Relaxed structures from a DFT study of Co(CH2CCH2)(CO)3 adsorbed on Co(0001)

They can include metastable forms and reference structures, such as a clean host or a free molecule. Learned potentials proposed many of the starting structures, and made any amorphous part.

A slab (C6Co101H4O3, net moment 161 μB), relaxed in rev-vdW-DF2 with the first 50 atoms held:
114
Lattice="12.3913 0 0 -6.1956 10.7311 0 0 0 25" pbc="T T F"
Co 0 1.431 6
Co 2.478 1.431 6
Co 4.956 1.431 6
Co 7.435 1.431 6
Co 9.913 1.431 6
Co -1.239 3.577 6
Co 1.239 3.577 6
Co 3.717 3.577 6
Co 6.196 3.577 6
Co 8.674 3.577 6
Co -2.478 5.723 6
Co 0 5.723 6
Co 2.478 5.723 6
Co 4.957 5.723 6
Co 7.435 5.723 6
Co -3.717 7.87 6
Co -1.239 7.87 6
Co 1.239 7.87 6
Co 3.717 7.87 6
Co 6.196 7.87 6
Co -4.957 10.016 6
Co -2.478 10.016 6
Co 0 10.016 6
Co 2.478 10.016 6
Co 4.957 10.016 6
Co 1.239 0.715 8.001
Co 3.717 0.715 8.001
Co 6.196 0.715 8.001
Co 8.674 0.715 8.001
Co 11.152 0.715 8.001
Co 0 2.862 8.001
Co 2.478 2.862 8.001
Co 4.957 2.862 8.001
Co 7.435 2.862 8.001
Co 9.913 2.862 8.001
Co -1.239 5.008 8.001
Co 1.239 5.008 8.001
Co 3.717 5.008 8.001
Co 6.196 5.008 8.001
Co 8.674 5.008 8.001
Co -2.478 7.154 8.001
Co 0 7.154 8.001
Co 2.478 7.154 8.001
Co 4.957 7.154 8.001
Co 7.435 7.154 8.001
Co -3.717 9.3 8.001
Co -1.239 9.3 8.001
Co 1.239 9.3 8.001
Co 3.717 9.3 8.001
Co 6.196 9.3 8.001
Co -0.011 1.437 10.034
Co 2.478 1.42 10.011
Co 4.95 1.435 10.046
Co 7.434 1.429 10.036
Co 9.918 1.429 10.035
Co -1.246 3.582 10.047
Co 1.232 3.589 9.998
Co 3.732 3.601 10.026
Co 8.666 3.574 10.036
Co -2.474 5.719 10.042
Co 4.944 5.725 10.04
Co 7.428 5.722 10.039
Co -3.721 7.864 10.036
Co -1.239 7.864 10.039
Co 1.239 7.868 10.033
Co 3.714 7.869 10.033
Co 6.191 7.869 10.041
Co -4.966 10.002 10.03
Co -2.484 10.011 10.02
Co -0.006 10.018 10.028
Co 2.48 10.018 10.03
Co 4.959 10.02 10.037
Co 6.189 3.573 10.05
Co 0.005 5.71 10.077
Co 2.473 5.718 10.074
Co 2.507 2.854 11.907
Co 1.26 0.676 11.983
Co 3.743 0.687 12.039
Co 6.205 0.713 11.977
Co 8.688 0.716 11.973
Co 4.952 2.826 12.035
Co 9.872 2.843 11.96
Co 7.423 2.854 11.98
Co -1.292 5.031 12.03
Co 6.193 5 11.972
Co 8.647 5.009 11.968
Co -2.491 7.172 11.969
Co 0.001 7.184 11.972
Co 2.455 7.213 12.002
Co 4.961 7.168 11.963
Co 7.433 7.154 11.977
Co -3.713 9.301 11.964
Co -1.244 9.311 11.966
Co 1.237 9.338 11.951
Co 3.726 9.325 11.963
Co 6.193 9.289 11.977
Co 11.155 0.71 12.074
Co 0.003 2.892 12.056
Co 3.769 5.027 12.056
Co 1.273 5.026 12.155
C -0.026 1.43 13.304
C 3.391 1.951 13.336
C -0.107 4.195 13.512
C 1.748 6.307 13.769
C 2.455 5.022 13.889
H 2.444 7.196 13.908
Co 1.471 3.34 13.992
C 3.873 5.046 14.118
O -0.989 4.736 14.182
H 0.839 6.476 14.36
O 0.391 1.591 14.458
O 3.131 2.2 14.514
H 4.383 4.151 14.476
H 4.283 5.975 14.538

A slab (C6Co101H4O3, net moment 163.1 μB), relaxed in rev-vdW-DF2 with the first 50 atoms held:
114
Lattice="12.3913 0 0 -6.1956 10.7311 0 0 0 25" pbc="T T F"
Co 0 1.431 6
Co 2.478 1.431 6
Co 4.956 1.431 6
Co 7.435 1.431 6
Co 9.913 1.431 6
Co -1.239 3.577 6
Co 1.239 3.577 6
Co 3.717 3.577 6
Co 6.196 3.577 6
Co 8.674 3.577 6
Co -2.478 5.723 6
Co 0 5.723 6
Co 2.478 5.723 6
Co 4.957 5.723 6
Co 7.435 5.723 6
Co -3.717 7.87 6
Co -1.239 7.87 6
Co 1.239 7.87 6
Co 3.717 7.87 6
Co 6.196 7.87 6
Co -4.957 10.016 6
Co -2.478 10.016 6
Co 0 10.016 6
Co 2.478 10.016 6
Co 4.957 10.016 6
Co 1.239 0.715 8.001
Co 3.717 0.715 8.001
Co 6.196 0.715 8.001
Co 8.674 0.715 8.001
Co 11.152 0.715 8.001
Co 0 2.862 8.001
Co 2.478 2.862 8.001
Co 4.957 2.862 8.001
Co 7.435 2.862 8.001
Co 9.913 2.862 8.001
Co -1.239 5.008 8.001
Co 1.239 5.008 8.001
Co 3.717 5.008 8.001
Co 6.196 5.008 8.001
Co 8.674 5.008 8.001
Co -2.478 7.154 8.001
Co 0 7.154 8.001
Co 2.478 7.154 8.001
Co 4.957 7.154 8.001
Co 7.435 7.154 8.001
Co -3.717 9.3 8.001
Co -1.239 9.3 8.001
Co 1.239 9.3 8.001
Co 3.717 9.3 8.001
Co 6.196 9.3 8.001
Co -0.003 1.433 10.049
Co 2.475 1.43 10.04
Co 4.955 1.431 10.039
Co 7.434 1.43 10.038
Co 9.913 1.432 10.049
Co 1.232 3.576 10.039
Co 3.718 3.581 10.037
Co 6.191 3.582 10.036
Co 8.678 3.576 10.037
Co -2.478 5.724 10.035
Co -0.002 5.724 10.035
Co 2.476 5.721 10.038
Co 4.955 5.727 10.044
Co 7.434 5.722 10.039
Co -3.719 7.873 10.036
Co -1.24 7.872 10.036
Co 1.238 7.875 10.037
Co 3.72 7.87 10.032
Co 6.189 7.874 10.038
Co -2.483 10.016 10.044
Co 0.003 10.015 10.046
Co -1.24 3.571 10.06
Co -4.964 10.022 10.055
Co 2.479 10.024 10.051
Co 4.956 10.02 10.053
Co 1.256 0.738 12.001
Co 3.721 0.723 11.973
Co 6.186 0.725 11.971
Co 8.653 0.743 12.001
Co 0.033 2.885 12.018
Co 2.507 2.881 11.961
Co 4.953 2.864 11.982
Co 7.399 2.882 11.957
Co 9.878 2.888 12.017
Co -1.24 5.014 11.968
Co 1.234 5.01 11.973
Co 3.717 5.009 11.981
Co 6.191 5.011 11.981
Co 8.675 5.011 11.972
Co -2.474 7.147 11.969
Co -0.008 7.146 11.969
Co 2.465 7.123 11.96
Co 4.952 7.142 11.991
Co 7.445 7.127 11.961
Co 3.65 9.241 12.024
Co 6.259 9.239 12.05
Co -3.69 9.3 11.985
Co -1.242 9.299 11.977
Co 1.207 9.3 11.998
Co 11.152 0.713 12.053
C 9.893 1.54 13.746
C -0.009 1.527 13.752
C 3.049 9.234 13.797
C 6.801 9.187 13.847
C 11.134 0.816 13.958
H -0.026 2.62 14.02
H 9.921 2.634 14.013
Co 4.923 9.634 14.002
H 0.906 1.056 14.16
H 8.972 1.082 14.156
O 2.075 9.101 14.475
O -4.656 9.018 14.564
C 4.894 9.525 15.746
O 4.865 9.495 16.898

A slab (C6Co101H4O3, net moment 161 μB), relaxed in rev-vdW-DF2 with the first 50 atoms held:
114
Lattice="12.3913 0 0 -6.1956 10.7311 0 0 0 25" pbc="T T F"
Co 0 1.431 6
Co 2.478 1.431 6
Co 4.956 1.431 6
Co 7.435 1.431 6
Co 9.913 1.431 6
Co -1.239 3.577 6
Co 1.239 3.577 6
Co 3.717 3.577 6
Co 6.196 3.577 6
Co 8.674 3.577 6
Co -2.478 5.723 6
Co 0 5.723 6
Co 2.478 5.723 6
Co 4.957 5.723 6
Co 7.435 5.723 6
Co -3.717 7.87 6
Co -1.239 7.87 6
Co 1.239 7.87 6
Co 3.717 7.87 6
Co 6.196 7.87 6
Co -4.957 10.016 6
Co -2.478 10.016 6
Co 0 10.016 6
Co 2.478 10.016 6
Co 4.957 10.016 6
Co 1.239 0.715 8.001
Co 3.717 0.715 8.001
Co 6.196 0.715 8.001
Co 8.674 0.715 8.001
Co 11.152 0.715 8.001
Co 0 2.862 8.001
Co 2.478 2.862 8.001
Co 4.957 2.862 8.001
Co 7.435 2.862 8.001
Co 9.913 2.862 8.001
Co -1.239 5.008 8.001
Co 1.239 5.008 8.001
Co 3.717 5.008 8.001
Co 6.196 5.008 8.001
Co 8.674 5.008 8.001
Co -2.478 7.154 8.001
Co 0 7.154 8.001
Co 2.478 7.154 8.001
Co 4.957 7.154 8.001
Co 7.435 7.154 8.001
Co -3.717 9.3 8.001
Co -1.239 9.3 8.001
Co 1.239 9.3 8.001
Co 3.717 9.3 8.001
Co 6.196 9.3 8.001
Co -0.008 1.429 10.035
Co 2.47 1.437 10.046
Co 4.95 1.441 10.002
Co 9.908 1.428 10.048
Co 7.445 1.452 10.025
Co -1.246 3.577 10.038
Co 1.243 3.574 10.04
Co 8.659 3.577 10.042
Co -2.484 5.723 10.041
Co -0.004 5.72 10.037
Co 2.479 5.718 10.038
Co 4.958 5.721 10.034
Co 7.429 5.721 10.034
Co -3.716 7.872 10.034
Co -1.25 7.858 10.033
Co 1.234 7.865 10.021
Co 3.712 7.87 10.029
Co 6.197 7.871 10.03
Co -4.952 10.014 10.034
Co -2.489 10.021 10.037
Co -0.001 10.006 10.017
Co 2.472 10.018 10.041
Co 4.955 10.014 10.036
Co 3.723 3.562 10.076
Co 6.189 3.57 10.077
Co 6.227 0.706 11.923
Co 1.197 0.696 11.959
Co 8.68 0.688 12.007
Co 11.143 0.708 11.978
Co -0.027 2.864 11.967
Co 2.424 2.887 12.026
Co 9.912 2.858 11.972
Co -1.242 5.009 11.977
Co 1.225 5.027 11.968
Co 3.717 5.038 11.97
Co 8.678 5.02 11.963
Co 6.174 5.06 12.008
Co -2.483 7.143 11.977
Co 0.002 7.155 11.965
Co 2.473 7.166 11.966
Co 4.954 7.19 11.953
Co 7.442 7.176 11.963
Co -1.223 9.265 11.994
Co 1.262 9.271 12.041
Co 3.725 9.297 11.976
Co 6.208 9.299 11.973
Co 3.712 0.745 12.054
Co 7.486 2.87 12.056
Co -3.721 9.29 12.067
Co 4.989 2.875 12.159
C -2.53 10.014 13.306
C 0.807 10.447 13.361
C 3.595 2.057 13.511
C 5.485 4.142 13.779
C 6.172 2.846 13.888
H 6.191 5.022 13.918
Co 5.155 1.184 14.002
C 7.59 2.835 14.117
O 2.713 2.601 14.178
H 4.578 4.317 14.371
H 8.075 1.922 14.463
O -2.143 10.182 14.469
O 0.581 10.716 14.538
H 8.023 3.746 14.553

A slab (C6Co101H4O3, net moment 163.7 μB), relaxed in rev-vdW-DF2 with the first 50 atoms held:
114
Lattice="12.3913 0 0 -6.1956 10.7311 0 0 0 25" pbc="T T F"
Co 0 1.431 6
Co 2.478 1.431 6
Co 4.956 1.431 6
Co 7.435 1.431 6
Co 9.913 1.431 6
Co -1.239 3.577 6
Co 1.239 3.577 6
Co 3.717 3.577 6
Co 6.196 3.577 6
Co 8.674 3.577 6
Co -2.478 5.723 6
Co 0 5.723 6
Co 2.478 5.723 6
Co 4.957 5.723 6
Co 7.435 5.723 6
Co -3.717 7.87 6
Co -1.239 7.87 6
Co 1.239 7.87 6
Co 3.717 7.87 6
Co 6.196 7.87 6
Co -4.957 10.016 6
Co -2.478 10.016 6
Co 0 10.016 6
Co 2.478 10.016 6
Co 4.957 10.016 6
Co 1.239 0.715 8.001
Co 3.717 0.715 8.001
Co 6.196 0.715 8.001
Co 8.674 0.715 8.001
Co 11.152 0.715 8.001
Co 0 2.862 8.001
Co 2.478 2.862 8.001
Co 4.957 2.862 8.001
Co 7.435 2.862 8.001
Co 9.913 2.862 8.001
Co -1.239 5.008 8.001
Co 1.239 5.008 8.001
Co 3.717 5.008 8.001
Co 6.196 5.008 8.001
Co 8.674 5.008 8.001
Co -2.478 7.154 8.001
Co 0 7.154 8.001
Co 2.478 7.154 8.001
Co 4.957 7.154 8.001
Co 7.435 7.154 8.001
Co -3.717 9.3 8.001
Co -1.239 9.3 8.001
Co 1.239 9.3 8.001
Co 3.717 9.3 8.001
Co 6.196 9.3 8.001
Co 0.004 1.426 10.042
Co 2.477 1.442 10.043
Co 4.955 1.435 10.037
Co 7.439 1.428 10.034
Co 9.915 1.42 10.032
Co -1.231 3.557 10.02
Co 6.191 3.576 10.037
Co 8.673 3.584 10.041
Co -0.009 5.729 10.022
Co 4.946 5.718 10.044
Co 1.26 7.872 10.02
Co 3.723 7.868 10.042
Co 6.207 7.864 10.037
Co -4.947 10.009 10.037
Co -0.006 10.013 10.041
Co 2.488 10.019 10.032
Co 4.966 10.01 10.039
Co 1.232 3.584 10.058
Co 3.705 3.584 10.067
Co -2.491 5.727 10.056
Co 2.468 5.726 10.059
Co 7.438 5.716 10.052
Co -3.702 7.861 10.062
Co -1.248 7.878 10.056
Co -2.47 10.017 10.052
Co 9.904 2.811 11.945
Co -1.29 4.924 11.949
Co 0.047 7.239 11.949
Co 1.278 9.332 11.945
Co 1.239 0.677 11.967
Co 3.712 0.738 11.97
Co 6.199 0.736 11.967
Co 8.677 0.713 11.98
Co 11.156 0.7 11.974
Co -0.003 2.826 12.007
Co 2.458 2.845 12.027
Co 7.419 2.849 11.967
Co 4.948 2.866 11.973
Co 3.72 5.034 12.028
Co 6.173 5.001 11.97
Co 8.626 4.985 12.04
Co 2.507 7.174 12.007
Co 4.989 7.173 11.967
Co 7.443 7.157 11.977
Co -3.716 9.291 11.977
Co 3.733 9.305 11.974
Co 6.201 9.297 11.983
Co -1.243 9.353 12.04
Co 1.189 5.035 12.075
Co -2.437 7.13 12.08
C -2.186 5.229 13.623
C -0.669 7.861 13.624
C 1.194 3.609 13.771
C 2.428 5.748 13.771
C 1.17 5.048 13.97
Co -0.551 6.04 13.976
H 0.312 3.042 14.132
H 2.144 3.085 14.061
H 3.357 5.189 14.063
H 2.475 6.795 14.132
O 9.169 4.881 14.165
O -0.887 8.932 14.165
C -0.676 6.11 15.718
O -0.737 6.143 16.869
